Computed properties of Sr2MgZnP2F2 (P-4m2)

This crystal was modelled from BaMgPF (P4/nmm; itself a constructed crystal) by replacing Ba by Sr, then making a 1 + 1 superlattice of Mg and Zn (100) planes (on the ordered crystal's own axes).

Structure relaxed by HSE06 in the program VASP. Relaxed separately: r2SCAN (VASP) and the machine-learned potential PET-MAD-S 1.6+D3(BJ).

Computing times, on virtual CPUs of a shared Intel Xeon server
Method | k-points | One run
HSE06 (VASP) | 3×3×2 | 5.8 min on 1 CPU
r2SCAN (VASP) | 6×6×3 | 3.7 min on 1 CPU
mBJ (VASP) | 6×6×3 | 3.1 min on 1 CPU
mBEEF (VASP) | 6×6×3 | 2.8 min on 2 CPUs
DD-r2SCANH (VASP) | 4×4×2 | 2.6 min on 8 CPUs
HSE06+BSE (VASP) | 7×7×3 | 14 min on 16 CPUs
PET-MAD-S 1.6+D3(BJ) | n/a | under 1 s on 1 CPU
One run is the wall time to compute the 8-atom cell from scratch, at fixed geometry with those k-points, plus any analysis of its bands, orbitals and charges, which differs between methods. One run of DD-r2SCANH (VASP) leaves out the run for its permittivity. Semilocal runs correct the energies, forces and stresses of HSE06 (VASP) for a coarse k-mesh, and a single run's time leaves them out. The time of a method with +BSE in its name includes its semilocal bands and screening, but not the run whose gap it borrows.

The formation energy's elemental references include orthorhombic P. Optical values are for the mean permittivity over polarisations, from direct transitions, broadened by 0.1 eV or more, and lack excitons, local fields and phonons. They have a k-mesh of their own (12×12×6), which can leave them a few per cent off. For HSE06 they come from its own bands, often on a coarser mesh. The onset of absorption is not the band gap. In tests on known crystals, it was typically 23% too low in PBEsol and 8% too low in r2SCAN, but 9% too high with the hybrid HSE06. In tests on transparent crystals, the index at 589 nm was typically 11% too high in PBEsol and 6% too high in r2SCAN, and 3 or 4% off with the hybrid HSE06. The HSE06 k-mesh is coarse, which can put its gap about 0.1 eV off.

data_Sr2MgZnP2F2
_symmetry_space_group_name_H-M 'P-4m2'
_symmetry_Int_Tables_number 115
_cell_length_a 4.096
_cell_length_b 4.096
_cell_length_c 9.099
_cell_angle_alpha 90
_cell_angle_beta 90
_cell_angle_gamma 90
loop_
_atom_site_label
_atom_site_fract_x
_atom_site_fract_y
_atom_site_fract_z
F1 0 0 0.5
F2 0.5 0.5 0.5
Zn1 0 0 0
Mg1 0.5 0.5 0
P1 0.5 0 0.1635
Sr1 0 0.5 0.3453

Sr has 4 F at 2.49 Å.

Property | Method and value
Band gap (eV) | HSE06 gives 2.37, r2SCAN gives 2.01
Formation energy (eV/atom) | HSE06 gives −2.111, r2SCAN gives −2.221, PET-MAD-S 1.6+D3(BJ) gives −2.270
Volume per atom (Å³) | HSE06 gives 19.08, r2SCAN gives 18.92, PET-MAD-S 1.6+D3(BJ) gives 18.52
Onset of strong absorption (10 per μm), in eV | HSE06 gives 3.77, r2SCAN gives 3.35
Reflectance at 589 nm (%) | HSE06 gives 19.2, r2SCAN gives 22.5
Refractive index at 589 nm | HSE06 gives 2.56, r2SCAN gives 2.80

In HSE06 the gap is direct; the valence edge is mainly P p.

At 0 K, WC in the program GPAW finds no imaginary vibration at the zone centre.